Relaxed point defects in Ta3Rb3W13S32 (P-6)

Each is one defect in a periodic cell, named by the atoms that it adds and removes. Nearby atoms may have rearranged, and its site needn't be the most stable one. Unless it was free, the lattice is the bulk crystal's, which may come from another functional.

One Ta vacancy (Rb6S64Ta5W26, charge +1), relaxed in r2SCAN+rVV10:
101
Lattice="6.4052 -11.0941 0 -6.4052 -11.0941 0 0 0 -17.0843" pbc="T T T"
W 0.018 -11.151 -17.08
W -1.637 -8.261 -17.079
W -4.749 -8.244 -17.078
S -3.197 -14.744 -15.557
S -4.872 -12.079 -15.556
S -1.523 -12.07 -15.552
S 0.079 -20.377 -15.546
S -1.608 -17.514 -15.534
S 1.59 -17.527 -15.515
S 0.018 -14.805 -15.522
S 3.159 -14.817 -15.523
S 1.619 -12.036 -15.529
S 4.773 -11.985 -15.531
S -0.05 -9.269 -15.548
S 3.152 -9.252 -15.528
S -3.202 -9.127 -15.524
S 1.607 -6.48 -15.532
S -1.6 -6.44 -15.522
S 0.018 -3.749 -15.535
Rb -1.643 -19.339 -12.783
Rb -3.083 -11.078 -12.834
Rb -1.612 -2.859 -12.779
S 0.042 -20.351 -10.103
S 1.598 -17.563 -10.1
S -1.6 -17.512 -10.092
S -3.196 -14.791 -10.101
S 0.001 -14.793 -10.104
S 3.157 -14.82 -10.094
S -4.831 -12.046 -10.106
S -1.554 -12.045 -10.095
S 1.601 -12.025 -10.101
S 4.796 -11.979 -10.104
S 3.154 -9.261 -10.1
S -3.19 -9.197 -10.101
S -0.006 -9.244 -10.098
S -1.596 -6.468 -10.098
S 1.604 -6.479 -10.098
S 0.041 -3.734 -10.097
W 1.609 -19.389 -8.544
W 0.023 -16.618 -8.543
W -4.782 -13.882 -8.543
W -1.591 -13.894 -8.543
W 1.573 -13.86 -8.543
W -6.401 -11.094 -8.544
Ta -3.198 -11.092 -8.543
W 0.026 -11.087 -8.543
W 3.178 -11.101 -8.544
W -1.583 -8.302 -8.543
W 1.578 -8.314 -8.544
Ta 4.803 -8.318 -8.543
W -3.208 -5.571 -8.543
W 0.007 -5.572 -8.543
W 3.184 -5.526 -8.543
Ta -1.601 -2.775 -8.543
S 0.042 -20.352 -6.984
S 1.598 -17.563 -6.986
S -1.601 -17.512 -6.994
S -3.196 -14.791 -6.986
S 0.001 -14.793 -6.982
S 3.157 -14.82 -6.992
S -4.831 -12.046 -6.981
S -1.554 -12.045 -6.991
S 1.601 -12.025 -6.985
S 4.796 -11.979 -6.984
S 3.154 -9.261 -6.988
S -3.19 -9.197 -6.987
S -0.006 -9.244 -6.989
S -1.596 -6.468 -6.989
S 1.603 -6.479 -6.989
S 0.041 -3.734 -6.99
Rb -3.087 -11.072 -4.254
Rb 4.76 -8.248 -4.305
Rb -1.61 -2.853 -4.31
S -1.606 -17.516 -1.556
S 1.594 -17.535 -1.568
S 0.024 -14.811 -1.571
S 3.157 -14.821 -1.566
S -4.9 -12.088 -1.573
S 1.612 -12.034 -1.557
S 4.765 -11.985 -1.564
S 3.151 -9.251 -1.56
S 1.604 -6.484 -1.558
S -1.602 -6.447 -1.559
S 0.012 -3.757 -1.562
S 0.081 -20.371 -1.543
S -3.197 -14.75 -1.549
S -1.525 -12.079 -1.542
S -0.054 -9.271 -1.529
S -3.196 -9.154 -1.528
Ta -1.593 -19.415 -0.002
W 3.191 -16.651 0
W 0.015 -16.623 -0.002
W -1.535 -13.87 -0.012
W 1.585 -13.871 -0.003
Ta 4.788 -13.877 -0.005
W 3.172 -11.092 -0.003
W 1.561 -8.322 0
W 0.008 -5.581 -0.002
W 3.184 -5.513 -0.006
W 1.566 -2.77 -0.012
W 0.001 -0.059 -0.011

One Ta vacancy (Rb6S64Ta5W26, charge -3), relaxed in r2SCAN+rVV10:
101
Lattice="6.4052 -11.0941 0 -6.4052 -11.0941 0 0 0 -17.0843" pbc="T T T"
W 1.632 -19.351 -17.079
W -1.625 -8.26 -17.077
S -4.869 -12.063 -15.587
S -1.507 -12.078 -15.574
S 0.065 -20.376 -15.543
S -1.612 -17.509 -15.542
S 1.588 -17.534 -15.525
S 0.017 -14.807 -15.524
S 3.158 -14.816 -15.522
S -3.207 -14.749 -15.549
S 1.624 -12.043 -15.52
S 4.77 -11.986 -15.522
S -0.054 -9.267 -15.547
S 3.142 -9.259 -15.53
S -3.2 -9.124 -15.544
S 1.597 -6.48 -15.536
S -1.6 -6.434 -15.522
S 0.021 -3.746 -15.529
Rb -3.099 -11.084 -13.046
Rb -1.613 -19.36 -12.933
Rb -1.586 -2.832 -12.917
S 0.04 -20.351 -10.106
S 1.599 -17.562 -10.099
S -1.6 -17.519 -10.1
S -3.196 -14.792 -10.1
S 0 -14.792 -10.103
S 3.162 -14.817 -10.099
S -4.827 -12.044 -10.11
S -1.563 -12.041 -10.103
S 1.602 -12.023 -10.103
S 4.796 -11.982 -10.105
S 3.16 -9.258 -10.106
S -3.191 -9.204 -10.108
S -0.005 -9.246 -10.096
S -1.594 -6.469 -10.102
S 1.601 -6.478 -10.097
S 0.037 -3.729 -10.103
W 1.611 -19.392 -8.544
W 0.019 -16.62 -8.543
W -4.784 -13.879 -8.544
W -1.592 -13.888 -8.543
W 1.576 -13.856 -8.543
W -6.4 -11.096 -8.544
Ta -3.197 -11.092 -8.543
W 0.022 -11.094 -8.543
W 3.181 -11.098 -8.544
W -1.587 -8.303 -8.543
W 1.584 -8.314 -8.544
Ta 4.803 -8.318 -8.544
W -3.201 -5.572 -8.543
W 0.003 -5.567 -8.543
W 3.188 -5.533 -8.543
Ta -1.601 -2.777 -8.543
S 0.04 -20.351 -6.982
S 1.599 -17.562 -6.988
S -1.6 -17.519 -6.987
S -3.196 -14.792 -6.987
S 0 -14.792 -6.983
S 3.162 -14.817 -6.987
S -4.827 -12.043 -6.977
S -1.563 -12.041 -6.983
S 1.602 -12.023 -6.984
S 4.796 -11.982 -6.982
S 3.16 -9.258 -6.982
S -3.191 -9.203 -6.98
S -0.005 -9.246 -6.991
S -1.594 -6.469 -6.985
S 1.601 -6.478 -6.99
S 0.037 -3.729 -6.984
Rb -1.617 -19.363 -4.156
Rb -1.575 -2.821 -4.173
Rb -3.094 -11.068 -4.042
S 1.592 -17.541 -1.559
S -3.203 -14.754 -1.551
S 0.019 -14.809 -1.569
S 3.157 -14.819 -1.569
S -4.902 -12.082 -1.56
S 1.622 -12.04 -1.567
S 4.76 -11.985 -1.573
S 3.14 -9.259 -1.556
S 1.594 -6.483 -1.553
S -1.602 -6.443 -1.559
S 0.014 -3.755 -1.567
S 0.068 -20.368 -1.548
S -1.611 -17.511 -1.55
S -1.507 -12.076 -1.515
S -0.058 -9.266 -1.533
S -3.199 -9.157 -1.497
W 0.022 -16.615 -0.003
W 3.194 -16.639 0
W -1.549 -13.891 -0.005
W 1.591 -13.871 -0.003
Ta 4.789 -13.877 -0.005
W 0.041 -11.143 0
W 3.172 -11.112 -0.002
W 1.554 -8.322 0
Ta 4.805 -8.325 -0.002
W -0.008 -5.565 -0.002
W 3.175 -5.512 -0.005
W 1.566 -2.781 -0.014
W -0.021 -0.054 -0.011

One Ta vacancy (Rb6S64Ta5W26, charge -5, atomic moments summing to 1.6 μB), relaxed in r2SCAN+rVV10:
101
Lattice="6.4052 -11.0941 0 -6.4052 -11.0941 0 0 0 -17.0843" pbc="T T T"
W -1.604 -8.287 -17.082
S 0.076 -20.386 -15.556
S -1.572 -12.048 -15.573
S -1.612 -17.518 -15.535
S 1.585 -17.53 -15.515
S -3.215 -14.758 -15.548
S -0.002 -14.797 -15.522
S 3.144 -14.815 -15.525
S -4.881 -12.065 -15.542
S 1.591 -12.033 -15.523
S 4.751 -11.997 -15.51
S -0.041 -9.258 -15.539
S 3.148 -9.262 -15.529
S -3.212 -9.165 -15.546
S -1.613 -6.456 -15.528
S 1.59 -6.478 -15.538
S 0.006 -3.746 -15.522
Rb -3.103 -11.067 -12.971
Rb -1.594 -19.379 -12.888
Rb -1.642 -2.879 -12.85
S 1.646 -12 -10.185
S -1.542 -6.45 -10.2
S 0.053 -20.347 -10.111
S -1.595 -17.517 -10.101
S 1.607 -17.548 -10.095
S -3.185 -14.788 -10.105
S 0.007 -14.789 -10.101
S 3.137 -14.844 -10.066
S -4.813 -12.035 -10.103
S -1.551 -12.036 -10.104
S 4.805 -11.987 -10.105
S -0.023 -9.261 -10.067
S 3.167 -9.257 -10.104
S -3.177 -9.189 -10.107
S 1.606 -6.482 -10.095
S 0.042 -3.725 -10.099
Ta -1.589 -19.411 -8.544
W 1.617 -19.383 -8.544
W -3.211 -16.623 -8.544
W 0.016 -16.615 -8.544
W -4.769 -13.878 -8.544
W -1.584 -13.885 -8.544
W 1.55 -13.751 -8.544
W 0.099 -11.164 -8.544
W -6.394 -11.089 -8.544
Ta -3.176 -11.079 -8.544
W 3.178 -11.107 -8.545
W 1.589 -8.319 -8.545
W -1.597 -8.195 -8.545
W -3.096 -5.666 -8.544
W -0.009 -5.58 -8.544
Ta -1.602 -2.782 -8.544
S 0.053 -20.347 -6.978
S -1.595 -17.517 -6.987
S 1.607 -17.548 -6.993
S -3.185 -14.788 -6.983
S 0.007 -14.789 -6.987
S 3.137 -14.844 -7.023
S -4.813 -12.035 -6.985
S -1.551 -12.036 -6.984
S 4.805 -11.987 -6.984
S -0.023 -9.261 -7.022
S 3.167 -9.257 -6.985
S -3.177 -9.189 -6.981
S 1.606 -6.482 -6.994
S 0.042 -3.726 -6.989
S 1.646 -12 -6.904
S -1.542 -6.45 -6.888
Rb -1.595 -19.381 -4.2
Rb -1.64 -2.875 -4.239
Rb -3.101 -11.059 -4.118
S -1.612 -17.519 -1.554
S 1.586 -17.533 -1.571
S -0.001 -14.798 -1.568
S 3.144 -14.816 -1.564
S -4.888 -12.07 -1.559
S 1.591 -12.032 -1.565
S 4.749 -11.997 -1.579
S 3.147 -9.262 -1.558
S -1.614 -6.46 -1.557
S 1.589 -6.479 -1.55
S 0.004 -3.748 -1.568
S 0.077 -20.383 -1.531
S -3.214 -14.759 -1.544
S -1.569 -12.049 -1.518
S -0.043 -9.257 -1.546
S -3.212 -9.177 -1.525
W 0.016 -16.614 -0.002
W 3.18 -16.646 -0.001
W -1.569 -13.875 -0.004
W 1.57 -13.865 -0.002
Ta 4.779 -13.876 -0.003
W 0.012 -11.116 -0.002
W 3.16 -11.116 -0.002
W 1.56 -8.323 -0.001
Ta 4.806 -8.328 -0.002
W -4.753 -8.238 0.001
W -0.023 -5.565 -0.002
W 3.176 -5.518 -0.003
W 1.561 -2.792 -0.005
W -0.035 -0.085 -0.004

One Ta vacancy (Rb6S64Ta5W26, charge -2, atomic moments summing to 0.8 μB), relaxed in r2SCAN+rVV10:
101
Lattice="6.4052 -11.0941 0 -6.4052 -11.0941 0 0 0 -17.0843" pbc="T T T"
W 1.636 -19.33 -17.08
W -1.638 -8.236 -17.078
S -4.853 -12.055 -15.585
S -1.526 -12.069 -15.574
S -0.07 -9.28 -15.556
S 0.077 -20.382 -15.547
S -1.61 -17.521 -15.542
S 1.585 -17.522 -15.52
S -3.207 -14.775 -15.535
S 0.002 -14.8 -15.528
S 3.155 -14.812 -15.522
S 1.622 -12.047 -15.517
S 4.768 -11.989 -15.521
S 3.14 -9.265 -15.529
S -3.2 -9.087 -15.527
S 1.592 -6.492 -15.535
S -1.599 -6.42 -15.519
S 0.032 -3.739 -15.535
Rb -3.097 -11.066 -13.011
Rb -1.611 -19.364 -12.914
Rb -1.582 -2.84 -12.903
S 0.041 -20.351 -10.105
S 1.601 -17.562 -10.099
S -1.599 -17.519 -10.099
S -3.195 -14.792 -10.1
S 0.002 -14.792 -10.103
S 3.164 -14.816 -10.101
S -4.827 -12.044 -10.11
S -1.559 -12.041 -10.103
S 1.601 -12.024 -10.101
S 4.798 -11.982 -10.106
S 3.16 -9.259 -10.105
S -3.19 -9.203 -10.106
S -0.003 -9.244 -10.098
S -1.596 -6.469 -10.098
S 1.604 -6.477 -10.097
S 0.039 -3.73 -10.103
Ta -1.601 -19.412 -8.544
W 1.612 -19.391 -8.544
W 0.021 -16.62 -8.544
W -4.782 -13.88 -8.544
W -1.592 -13.889 -8.544
W 1.579 -13.86 -8.544
W -6.4 -11.094 -8.544
Ta -3.197 -11.092 -8.544
W 0.021 -11.088 -8.544
W 3.182 -11.099 -8.544
W -1.584 -8.307 -8.544
W 1.584 -8.313 -8.544
W -3.204 -5.566 -8.544
W 0.005 -5.567 -8.544
W 3.189 -5.531 -8.544
Ta -1.599 -2.777 -8.544
S 0.041 -20.351 -6.983
S 1.601 -17.562 -6.988
S -1.599 -17.519 -6.988
S -3.195 -14.792 -6.988
S 0.002 -14.792 -6.984
S 3.164 -14.816 -6.986
S -4.827 -12.044 -6.978
S -1.56 -12.041 -6.985
S 1.601 -12.024 -6.987
S 4.798 -11.982 -6.983
S 3.16 -9.259 -6.983
S -3.19 -9.203 -6.982
S -0.003 -9.244 -6.99
S -1.595 -6.469 -6.99
S 1.604 -6.477 -6.991
S 0.039 -3.73 -6.986
Rb -1.615 -19.368 -4.174
Rb -1.575 -2.831 -4.187
Rb -3.091 -11.055 -4.077
S 1.588 -17.527 -1.563
S -3.204 -14.78 -1.562
S 0.004 -14.802 -1.563
S 3.154 -14.815 -1.568
S 1.621 -12.045 -1.57
S 4.761 -11.988 -1.572
S 3.138 -9.265 -1.557
S 1.591 -6.495 -1.553
S -1.601 -6.429 -1.563
S 0.026 -3.747 -1.56
S 0.079 -20.376 -1.541
S -1.609 -17.523 -1.548
S -4.879 -12.07 -1.548
S -1.525 -12.068 -1.516
S -0.074 -9.279 -1.523
S -3.2 -9.112 -1.524
W 0.017 -16.615 -0.002
W 3.192 -16.635 0
W -1.586 -13.899 -0.005
W 1.585 -13.868 -0.003
Ta 4.789 -13.874 -0.004
W 0.029 -11.177 -0.001
W 3.169 -11.111 -0.002
W 1.551 -8.332 0
Ta 4.804 -8.337 -0.002
W -0.003 -5.567 -0.002
W 3.174 -5.525 -0.004
W 1.601 -2.788 -0.012
W -0.008 -0.076 -0.009

One W vacancy (Rb6S64Ta6W25, charge -2), relaxed in r2SCAN+rVV10:
101
Lattice="6.4052 -11.0941 0 -6.4052 -11.0941 0 0 0 -17.0843" pbc="T T T"
S 0.048 -3.659 -15.576
S 0.076 -20.353 -15.548
S -1.592 -17.529 -15.542
S 1.607 -17.536 -15.522
S -3.145 -14.837 -15.51
S -0.006 -14.798 -15.515
S 3.122 -14.825 -15.535
S -4.775 -12.127 -15.524
S -1.557 -12.041 -15.547
S 1.561 -12.026 -15.529
S 4.693 -12.015 -15.508
S 3.159 -9.27 -15.543
S -3.198 -9.182 -15.538
S -0.008 -9.225 -15.532
S 1.6 -6.463 -15.532
S -1.588 -6.442 -15.53
Rb -1.554 -19.409 -12.936
Rb 4.766 -13.892 -12.927
Rb -3.18 -11.107 -12.925
S 0.041 -20.351 -10.104
S 1.599 -17.562 -10.099
S -1.601 -17.521 -10.101
S -3.197 -14.793 -10.1
S 0 -14.793 -10.103
S 3.161 -14.816 -10.101
S -4.832 -12.047 -10.105
S -1.56 -12.042 -10.101
S 1.6 -12.023 -10.1
S 4.794 -11.981 -10.105
S 3.16 -9.258 -10.106
S -3.19 -9.202 -10.105
S -0.003 -9.244 -10.097
S -1.597 -6.469 -10.098
S 1.602 -6.477 -10.097
S 0.034 -3.73 -10.105
W 1.611 -19.391 -8.544
W 0.018 -16.622 -8.543
W -4.786 -13.885 -8.544
W -1.594 -13.891 -8.543
W 1.577 -13.86 -8.544
Ta -3.198 -11.093 -8.544
W 0.021 -11.087 -8.543
W 3.18 -11.097 -8.543
W -1.584 -8.307 -8.543
W 1.584 -8.313 -8.543
Ta 4.802 -8.318 -8.543
W -3.207 -5.566 -8.544
W 0.003 -5.566 -8.544
W 3.189 -5.533 -8.543
Ta -1.602 -2.777 -8.544
W 0.001 0 -8.544
S 0.041 -20.351 -6.984
S 1.599 -17.562 -6.988
S -1.601 -17.521 -6.986
S -3.197 -14.793 -6.987
S 0 -14.793 -6.984
S 3.161 -14.816 -6.987
S -4.833 -12.047 -6.983
S -1.56 -12.042 -6.986
S 1.6 -12.024 -6.987
S 4.794 -11.982 -6.983
S 3.16 -9.258 -6.981
S -3.19 -9.202 -6.983
S -0.003 -9.244 -6.99
S -1.597 -6.469 -6.99
S 1.602 -6.477 -6.99
S 0.034 -3.73 -6.983
Rb -1.546 -19.415 -4.151
Rb 4.766 -13.9 -4.167
Rb -3.185 -11.108 -4.163
S 1.607 -17.538 -1.568
S -3.145 -14.837 -1.581
S -0.007 -14.799 -1.577
S 3.12 -14.826 -1.559
S -4.779 -12.125 -1.561
S 1.559 -12.026 -1.564
S 4.688 -12.017 -1.594
S -3.199 -9.183 -1.55
S -0.009 -9.225 -1.559
S 1.6 -6.464 -1.559
S -1.588 -6.443 -1.562
S 0.076 -20.36 -1.534
S -1.592 -17.531 -1.548
S -1.559 -12.04 -1.543
S 3.16 -9.269 -1.548
S 0.05 -3.66 -1.518
Ta -1.541 -19.443 -0.002
W 1.597 -19.346 -0.002
W 0.027 -16.612 -0.003
W -4.659 -13.883 -0.003
W -1.583 -13.915 -0.003
W 1.543 -13.868 -0.004
Ta 4.703 -13.801 -0.006
Ta -3.217 -11.09 -0.001
W 0.012 -11.081 -0.004
W 3.124 -11.103 -0.005
W -1.585 -8.281 -0.003
W 1.584 -8.299 -0.003
W -3.206 -5.561 -0.004
W 0.007 -5.544 -0.004
W 3.198 -5.542 -0.003

One W vacancy (Rb6S64Ta6W25, charge -1, atomic moments summing to 0.8 μB), loosely relaxed in r2SCAN+rVV10:
101
Lattice="6.4052 -11.0941 0 -6.4052 -11.0941 0 0 0 -17.0843" pbc="T T T"
S 3.175 -9.288 -15.557
S 0.05 -3.678 -15.566
S 0.081 -20.314 -15.526
S -1.59 -17.52 -15.539
S 1.612 -17.521 -15.519
S -3.156 -14.832 -15.518
S -0.005 -14.795 -15.515
S 3.135 -14.817 -15.536
S -4.789 -12.12 -15.52
S -1.564 -12.046 -15.542
S 1.545 -12.033 -15.527
S 4.693 -12.002 -15.514
S -3.207 -9.193 -15.545
S -0.007 -9.231 -15.531
S -1.588 -6.451 -15.53
S 1.605 -6.474 -15.531
Rb -1.579 -19.39 -12.879
Rb 4.769 -13.893 -12.874
Rb -3.177 -11.108 -12.875
S 0.042 -20.352 -10.104
S 1.599 -17.562 -10.1
S -1.6 -17.519 -10.099
S -3.196 -14.794 -10.101
S 0 -14.793 -10.103
S 3.161 -14.817 -10.1
S -4.833 -12.048 -10.105
S -1.558 -12.043 -10.1
S 1.601 -12.024 -10.101
S 4.795 -11.98 -10.105
S 3.158 -9.259 -10.105
S -3.19 -9.201 -10.104
S -0.003 -9.244 -10.098
S -1.596 -6.47 -10.098
S 1.602 -6.477 -10.098
S 0.036 -3.731 -10.105
W 1.611 -19.39 -8.544
W 0.02 -16.621 -8.544
W -4.785 -13.885 -8.544
W -1.593 -13.892 -8.544
W 1.576 -13.86 -8.544
W -6.404 -11.094 -8.544
Ta -3.198 -11.093 -8.544
W 0.022 -11.087 -8.544
W 3.18 -11.098 -8.544
W -1.583 -8.307 -8.544
W 1.584 -8.313 -8.544
Ta 4.803 -8.318 -8.544
W -3.206 -5.568 -8.544
W 0.004 -5.567 -8.544
W 3.188 -5.532 -8.544
Ta -1.601 -2.777 -8.544
S 0.042 -20.352 -6.984
S 1.6 -17.562 -6.988
S -1.6 -17.519 -6.988
S -3.197 -14.793 -6.987
S 0 -14.793 -6.984
S 3.161 -14.817 -6.988
S -4.833 -12.049 -6.983
S -1.558 -12.043 -6.988
S 1.601 -12.024 -6.987
S 4.795 -11.98 -6.983
S 3.158 -9.259 -6.983
S -3.19 -9.201 -6.984
S -0.003 -9.244 -6.989
S -1.596 -6.469 -6.99
S 1.602 -6.477 -6.99
S 0.036 -3.731 -6.984
Rb -1.575 -19.394 -4.209
Rb 4.769 -13.898 -4.217
Rb -3.179 -11.107 -4.214
S 0.081 -20.317 -1.559
S -1.589 -17.521 -1.551
S 1.612 -17.523 -1.571
S -3.156 -14.832 -1.572
S -0.006 -14.795 -1.576
S 3.134 -14.819 -1.556
S -4.791 -12.119 -1.567
S 1.544 -12.033 -1.565
S 4.689 -12.004 -1.583
S -0.007 -9.231 -1.559
S -1.588 -6.452 -1.56
S 1.605 -6.474 -1.559
S -1.565 -12.045 -1.547
S 3.175 -9.287 -1.534
S -3.207 -9.193 -1.543
S 0.051 -3.678 -1.526
Ta -1.519 -19.419 -0.002
W 1.597 -19.325 -0.002
W 0.03 -16.607 -0.003
W -4.686 -13.885 -0.003
W -1.586 -13.911 -0.003
W 1.547 -13.865 -0.004
Ta 4.732 -13.816 -0.005
Ta -3.222 -11.117 -0.002
W 0.001 -11.081 -0.003
W 3.121 -11.147 -0.004
W -1.584 -8.29 -0.003
W 1.589 -8.309 -0.003
W -3.2 -5.557 -0.003
W 0.01 -5.553 -0.003
W 3.194 -5.545 -0.003

One W vacancy (Rb6S64Ta6W25, charge -3, atomic moments summing to 0.8 μB), relaxed in r2SCAN+rVV10:
101
Lattice="6.4052 -11.0941 0 -6.4052 -11.0941 0 0 0 -17.0843" pbc="T T T"
S 0.043 -3.671 -15.564
S 0.069 -20.333 -15.531
S -1.594 -17.524 -15.541
S 1.605 -17.536 -15.522
S -3.157 -14.831 -15.512
S -0.008 -14.797 -15.514
S 3.127 -14.821 -15.535
S -4.784 -12.112 -15.528
S -1.559 -12.047 -15.542
S 1.554 -12.031 -15.519
S 4.702 -12.001 -15.511
S 3.163 -9.269 -15.543
S -3.202 -9.191 -15.54
S -0.011 -9.234 -15.532
S 1.598 -6.47 -15.532
S -1.592 -6.448 -15.531
Rb -1.555 -19.404 -12.93
Rb 4.754 -13.885 -12.92
Rb -3.189 -11.115 -12.922
S 0.044 -20.352 -10.106
S 1.6 -17.561 -10.099
S -1.598 -17.519 -10.102
S -3.194 -14.793 -10.102
S 0.001 -14.792 -10.104
S 3.155 -14.824 -10.092
S -4.828 -12.046 -10.105
S -1.559 -12.042 -10.103
S 1.613 -12.017 -10.12
S 4.796 -11.983 -10.105
S 3.164 -9.256 -10.106
S -3.187 -9.199 -10.106
S -0.005 -9.25 -10.091
S -1.581 -6.467 -10.119
S 1.602 -6.479 -10.098
S 0.035 -3.728 -10.106
Ta -1.599 -19.41 -8.544
W 1.613 -19.391 -8.544
W 0.02 -16.619 -8.544
W -4.783 -13.884 -8.545
W -1.59 -13.89 -8.544
W 1.568 -13.831 -8.544
W -6.401 -11.096 -8.545
Ta -3.193 -11.09 -8.544
W 0.039 -11.11 -8.545
W 3.181 -11.096 -8.545
W -1.586 -8.284 -8.545
W 1.588 -8.315 -8.545
W -3.18 -5.597 -8.545
W 0.003 -5.567 -8.545
W 3.189 -5.536 -8.545
Ta -1.602 -2.779 -8.545
S 0.044 -20.352 -6.983
S 1.6 -17.561 -6.99
S -1.598 -17.519 -6.987
S -3.194 -14.793 -6.986
S 0.001 -14.792 -6.984
S 3.155 -14.824 -6.997
S -4.828 -12.046 -6.984
S -1.559 -12.042 -6.986
S 1.612 -12.017 -6.97
S 4.796 -11.983 -6.984
S 3.164 -9.256 -6.982
S -3.186 -9.199 -6.983
S -0.005 -9.25 -6.998
S -1.581 -6.467 -6.97
S 1.602 -6.479 -6.991
S 0.035 -3.728 -6.983
Rb -1.552 -19.406 -4.158
Rb 4.756 -13.887 -4.17
Rb -3.189 -11.115 -4.168
S 0.069 -20.335 -1.555
S 1.605 -17.536 -1.567
S -3.157 -14.832 -1.578
S -0.008 -14.798 -1.576
S 3.127 -14.821 -1.555
S -4.784 -12.112 -1.561
S 1.554 -12.03 -1.57
S 4.701 -12.002 -1.58
S -0.011 -9.234 -1.557
S 1.598 -6.47 -1.557
S -1.592 -6.448 -1.559
S -1.594 -17.525 -1.548
S -1.559 -12.047 -1.548
S 3.164 -9.269 -1.546
S -3.202 -9.191 -1.549
S 0.043 -3.671 -1.525
Ta -1.547 -19.432 -0.002
W 1.599 -19.344 -0.002
W 0.024 -16.609 -0.002
W -4.683 -13.889 -0.003
W -1.587 -13.914 -0.003
W 1.543 -13.865 -0.003
Ta 4.723 -13.806 -0.003
Ta -3.216 -11.11 -0.002
W 0.008 -11.089 -0.002
W 3.114 -11.124 -0.003
W -1.588 -8.289 -0.002
W 1.58 -8.306 -0.002
W -3.21 -5.558 -0.003
W 0.005 -5.547 -0.003
W 3.195 -5.541 -0.002

One S vacancy (Rb6S63Ta6W26, charge -2), relaxed in r2SCAN+rVV10:
101
Lattice="6.4052 -11.0941 0 -6.4052 -11.0941 0 0 0 -17.0843" pbc="T T T"
W 1.499 -13.8 -17.071
Ta -3.106 -11.149 -17.081
W -1.606 -8.284 -17.076
W 1.533 -8.273 -17.053
W -0.044 -5.535 -17.06
W 3.132 -5.49 -17.052
W -0.008 -22.168 -17.033
W 1.593 -19.381 -17.029
W -0.026 -16.579 -17.046
W 3.148 -16.628 -17.045
Ta 4.755 -13.834 -17.05
W 3.132 -11.067 -17.048
Ta 4.769 -8.288 -17.028
S 0.024 -20.335 -15.475
S -1.648 -17.467 -15.491
S 1.56 -17.532 -15.482
S 3.085 -14.766 -15.506
S -3.231 -14.7 -15.506
S -0.126 -14.68 -15.531
S -4.768 -12.033 -15.495
S 1.447 -11.952 -15.533
S 4.757 -11.95 -15.479
S -3.165 -9.258 -15.498
S -0.083 -9.249 -15.509
S 3.104 -9.23 -15.485
S -1.642 -6.447 -15.509
S 1.548 -6.438 -15.494
S 0.007 -3.693 -15.514
Rb -1.565 -12.02 -13.627
Rb -1.621 -19.348 -12.852
Rb -1.605 -2.855 -12.858
S 0.049 -20.364 -10.106
S 1.612 -17.577 -10.107
S -1.59 -17.527 -10.1
S -3.189 -14.803 -10.11
S 0.01 -14.805 -10.116
S 3.17 -14.83 -10.103
S -4.816 -12.055 -10.12
S -1.559 -12.049 -10.123
S 1.616 -12.032 -10.118
S 4.809 -11.993 -10.108
S 0.006 -9.256 -10.108
S 3.17 -9.27 -10.106
S -3.18 -9.22 -10.124
S -1.582 -6.481 -10.11
S 1.611 -6.489 -10.102
S 0.047 -3.741 -10.106
W 0.034 -16.631 -8.552
W -1.583 -13.902 -8.557
W 1.581 -13.861 -8.553
Ta -3.19 -11.101 -8.558
W 0.035 -11.105 -8.558
W -4.781 -8.312 -8.553
W -1.577 -8.317 -8.556
W -3.19 -5.587 -8.551
Ta -1.592 -19.422 -8.544
W -4.773 -13.891 -8.55
W -6.389 -11.107 -8.547
W 3.19 -11.111 -8.549
W 1.591 -8.327 -8.548
W 0.013 -5.579 -8.546
W 3.196 -5.54 -8.547
Ta -1.591 -2.789 -8.547
S 0.052 -20.362 -6.982
S 1.611 -17.576 -6.996
S -1.587 -17.523 -6.993
S -3.184 -14.8 -6.993
S 0.008 -14.802 -6.994
S 3.165 -14.83 -6.998
S -4.817 -12.057 -6.985
S -1.549 -12.054 -7.001
S 1.61 -12.033 -6.991
S 4.806 -11.994 -6.986
S 0.002 -9.261 -7
S 3.167 -9.272 -6.986
S -3.179 -9.212 -6.993
S -1.585 -6.485 -6.992
S 1.612 -6.49 -6.992
S 0.046 -3.739 -6.984
Rb 4.709 -13.94 -4.197
Rb -3.121 -11.054 -4.218
Rb 4.734 -8.221 -4.185
S -3.267 -14.8 -1.586
S -1.555 -12.037 -1.626
S 1.573 -11.985 -1.553
S -0.024 -9.165 -1.581
S 0.016 -20.326 -1.498
S -1.637 -17.49 -1.5
S 1.552 -17.549 -1.503
S -0.038 -14.768 -1.55
S 3.099 -14.777 -1.512
S -4.838 -11.992 -1.539
S 4.768 -11.937 -1.516
S -3.229 -9.209 -1.525
S 3.129 -9.226 -1.508
S -1.653 -6.429 -1.529
S 1.561 -6.445 -1.521
S -0.021 -3.697 -1.538
W -1.725 -13.847 -0.071
W -0.071 -10.985 -0.074
W 1.593 -2.763 0.001
